Relaxed structures: R3m InSe(0001) on I222 Ag2BaSnS4(010)

4 cells of InSe(0001) on 1 of Ag2BaSnS4(010), with [10-10] along [100]; the film is strained by +0.6% and −1.7% in the plane and +0.5% along its normal. The learned potential PET-MAD placed the film on the substrate, for up to three pairs of terminations. DFT then relaxed up to 6 Å on each side of the interface, with the rest of the substrate held and the rest of the film rigid, and the same atoms of each slab alone.

The interface (14 Ag, 7 Ba, 24 In, 28 S, 24 Se and 7 Sn atoms), relaxed in r2SCAN+rVV10:
104
Lattice="6.8451 0 0 0 8.0893 0 0 0 64" pbc="T T F"
S 4.74 2.489 7.297
S 2.104 5.597 7.295
Sn 3.424 4.047 8.55
Ag 6.712 2.587 8.704
Ag 0.138 5.498 8.709
Ba 3.425 8.087 8.828
S 1.956 2.684 9.96
S 4.891 5.408 9.958
S 5.436 1.387 10.956
S 1.408 6.705 10.956
Sn 6.844 0.002 12.325
Ag 3.396 1.523 12.306
Ba 0 4.046 12.28
Ag 3.451 6.562 12.304
S 1.39 1.379 13.713
S 5.455 6.71 13.713
S 4.813 2.666 14.505
S 2.032 5.423 14.505
Ba 3.423 0 15.897
Ag 0 2.521 15.897
Sn 3.423 4.045 15.897
Ag 0 5.568 15.897
S 2.032 2.666 17.288
S 4.813 5.423 17.288
S 5.455 1.379 18.08
S 1.39 6.71 18.08
Sn 0 0 19.472
Ag 3.423 1.523 19.472
Ba 0 4.045 19.472
Ag 3.423 6.566 19.472
S 1.39 1.379 20.863
S 5.455 6.71 20.863
S 4.813 2.666 21.655
S 2.032 5.423 21.655
Ba 3.423 0 23.047
Ag 0 2.521 23.047
Sn 3.423 4.045 23.047
Ag 0 5.568 23.047
S 2.032 2.666 24.438
S 4.813 5.423 24.438
S 5.455 1.379 25.231
S 1.39 6.71 25.231
Sn 6.844 0 26.621
Ag 3.447 1.509 26.639
Ba 6.843 4.046 26.648
Ag 3.407 6.571 26.629
S 1.41 1.376 27.992
S 5.432 6.714 27.999
S 4.867 2.653 28.948
S 1.966 5.442 28.952
Ba 3.416 0 30.183
Ag 0.084 2.583 30.221
Ag 6.757 5.503 30.241
Sn 3.42 4.047 30.331
S 2.064 2.525 31.59
S 4.766 5.569 31.597
Se 0.021 1.956 34.392
Se 0.058 6.005 34.396
Se 3.456 8.025 34.365
Se 3.468 3.979 34.459
In 2.327 1.952 35.675
In 5.777 3.988 35.693
In 2.346 6.013 35.694
In 5.759 8.022 35.67
In 2.334 1.949 38.466
In 5.764 3.979 38.476
In 2.336 6.006 38.477
In 5.755 8.022 38.47
Se 0.033 1.956 39.751
Se 3.456 3.978 39.751
Se 0.033 6.001 39.751
Se 3.456 8.023 39.751
Se 4.592 1.959 42.873
Se 1.169 3.981 42.873
Se 4.592 6.003 42.873
Se 1.169 8.025 42.873
In 0.048 1.958 44.154
In 3.47 3.981 44.154
In 0.048 6.003 44.154
In 3.47 8.025 44.154
In 0.051 1.956 46.94
In 3.474 3.978 46.94
In 0.051 6 46.94
In 3.474 8.023 46.94
Se 4.597 1.956 48.223
Se 1.174 3.978 48.223
Se 4.597 6.001 48.223
Se 1.174 8.023 48.223
Se 2.31 1.959 51.344
Se 5.733 3.981 51.344
Se 2.31 6.003 51.344
Se 5.733 8.025 51.344
In 4.611 1.958 52.626
In 1.188 3.981 52.626
In 4.611 6.003 52.626
In 1.188 8.025 52.626
In 4.617 1.953 55.419
In 1.194 3.975 55.419
In 4.617 5.997 55.419
In 1.194 8.02 55.419
Se 2.316 1.953 56.705
Se 5.738 3.975 56.705
Se 2.316 5.998 56.705
Se 5.738 8.02 56.705

The strained slab of R3m InSe(0001) alone (24 In and 24 Se atoms), relaxed in r2SCAN+rVV10:
48
Lattice="6.8451 0 0 0 8.0893 0 0 0 35.84" pbc="T T F"
Se 0.041 1.95 6.766
Se 3.464 3.973 6.766
Se 0.042 5.995 6.767
Se 3.465 8.017 6.766
In 2.343 1.95 8.052
In 5.765 3.973 8.052
In 2.343 5.995 8.051
In 5.765 8.017 8.052
In 2.336 1.956 10.843
In 5.758 3.978 10.842
In 2.336 6 10.842
In 5.759 8.023 10.843
Se 0.033 1.956 12.121
Se 3.456 3.978 12.121
Se 0.033 6.001 12.121
Se 3.456 8.023 12.121
Se 4.592 1.959 15.242
Se 1.169 3.981 15.242
Se 4.592 6.003 15.242
Se 1.169 8.025 15.242
In 0.048 1.958 16.524
In 3.47 3.981 16.524
In 0.048 6.003 16.524
In 3.47 8.025 16.524
In 0.051 1.956 19.309
In 3.474 3.978 19.309
In 0.051 6 19.309
In 3.474 8.023 19.309
Se 4.597 1.956 20.593
Se 1.174 3.978 20.593
Se 4.597 6.001 20.593
Se 1.174 8.023 20.593
Se 2.31 1.959 23.714
Se 5.733 3.981 23.714
Se 2.31 6.003 23.714
Se 5.733 8.025 23.714
In 4.611 1.958 24.996
In 1.188 3.981 24.996
In 4.611 6.003 24.996
In 1.188 8.025 24.996
In 4.617 1.953 27.789
In 1.194 3.975 27.789
In 4.617 5.997 27.789
In 1.194 8.02 27.789
Se 2.316 1.953 29.074
Se 5.738 3.975 29.074
Se 2.316 5.998 29.074
Se 5.738 8.02 29.074
